Relaxed structures: Au(001) on Mo2N(001) (anti-anatase structure)

The metal film is strained to fit the substrate, and the learned potential PET-MAD placed it. DFT then relaxed the substrate's upper half and the film's two nearest planes, with the rest of the film rigid.

The substrate's slab alone (48 Mo and 24 N atoms), relaxed in r2SCAN+rVV10:
72
Lattice="8.4955 0 0 0 8.4955 0 0 0 30.122" pbc="T T F"
N -0.001 2.123 5.5
N 4.247 2.123 5.5
N -0.001 6.371 5.5
N 4.247 6.371 5.5
Mo 0.012 0.001 5.77
Mo 4.26 0.001 5.77
Mo 0.012 4.249 5.77
Mo 4.26 4.249 5.77
Mo 2.123 2.125 5.861
Mo 6.371 2.125 5.861
Mo 2.123 6.373 5.861
Mo 6.371 6.373 5.861
Mo 2.127 4.246 7.546
Mo 6.375 4.246 7.546
Mo 2.127 8.494 7.546
Mo 6.375 8.494 7.546
Mo 4.241 2.123 7.66
Mo 8.489 2.123 7.66
Mo 4.241 6.371 7.66
Mo 8.489 6.371 7.66
N -0.001 -0.001 7.765
N 4.247 -0.001 7.765
N -0.001 4.247 7.765
N 4.247 4.247 7.765
Mo 2.124 2.124 9.612
Mo 6.372 2.124 9.612
Mo 2.124 6.372 9.612
Mo 6.372 6.372 9.612
N 2.124 0 9.722
N 6.372 0 9.722
N 2.124 4.248 9.722
N 6.372 4.248 9.722
Mo 0 0 9.832
Mo 4.248 0 9.832
Mo 0 4.248 9.832
Mo 4.248 4.248 9.832
Mo 0 2.128 11.482
Mo 4.248 2.123 11.483
Mo 0 6.371 11.483
Mo 4.247 6.376 11.482
N 2.121 2.12 11.719
N 6.368 2.121 11.719
N 2.12 6.368 11.719
N 6.369 6.368 11.719
Mo 2.135 4.246 11.788
Mo 6.389 4.246 11.788
Mo 2.141 8.493 11.788
Mo 6.383 8.494 11.788
N 0.015 2.122 13.592
N 4.263 2.123 13.592
N 0.015 6.37 13.592
N 4.263 6.37 13.592
Mo 0.004 0 13.731
Mo 0.005 4.246 13.728
Mo 4.252 4.248 13.731
Mo 4.253 8.494 13.728
Mo 2.133 2.125 13.861
Mo 6.381 2.125 13.862
Mo 2.133 6.372 13.862
Mo 6.381 6.373 13.861
Mo 2.134 4.243 15.524
Mo 6.381 4.247 15.523
Mo 2.134 8.495 15.523
Mo 6.381 8.491 15.524
Mo 0.001 2.124 15.606
Mo 4.242 2.125 15.604
Mo 4.249 6.372 15.606
Mo 8.49 6.373 15.604
N 0.012 0 15.894
N 4.26 0.001 15.892
N 0.012 4.249 15.892
N 4.26 4.248 15.894

The strained film alone (36 Au atoms), relaxed in r2SCAN+rVV10:
36
Lattice="8.4955 0 0 0 8.4955 0 0 0 30.122" pbc="T T F"
Au 1.595 1.881 18.041
Au 4.427 1.881 18.041
Au 7.259 1.881 18.041
Au 1.595 4.713 18.041
Au 4.427 4.713 18.041
Au 7.259 4.713 18.041
Au 1.595 7.545 18.041
Au 4.427 7.545 18.041
Au 7.259 7.545 18.041
Au 0.18 0.467 20.152
Au 3.012 0.467 20.152
Au 5.844 0.467 20.152
Au 0.18 3.298 20.152
Au 3.012 3.298 20.152
Au 5.844 3.298 20.152
Au 0.18 6.13 20.152
Au 3.012 6.13 20.152
Au 5.844 6.13 20.152
Au 1.601 1.888 22.267
Au 4.433 1.888 22.267
Au 7.265 1.888 22.267
Au 1.601 4.72 22.267
Au 4.433 4.72 22.267
Au 7.265 4.72 22.267
Au 1.601 7.552 22.267
Au 4.433 7.552 22.267
Au 7.265 7.552 22.267
Au 0.185 0.472 24.317
Au 3.017 0.472 24.317
Au 5.849 0.472 24.317
Au 0.185 3.304 24.317
Au 3.017 3.304 24.317
Au 5.849 3.304 24.317
Au 0.185 6.136 24.317
Au 3.017 6.136 24.317
Au 5.849 6.136 24.317
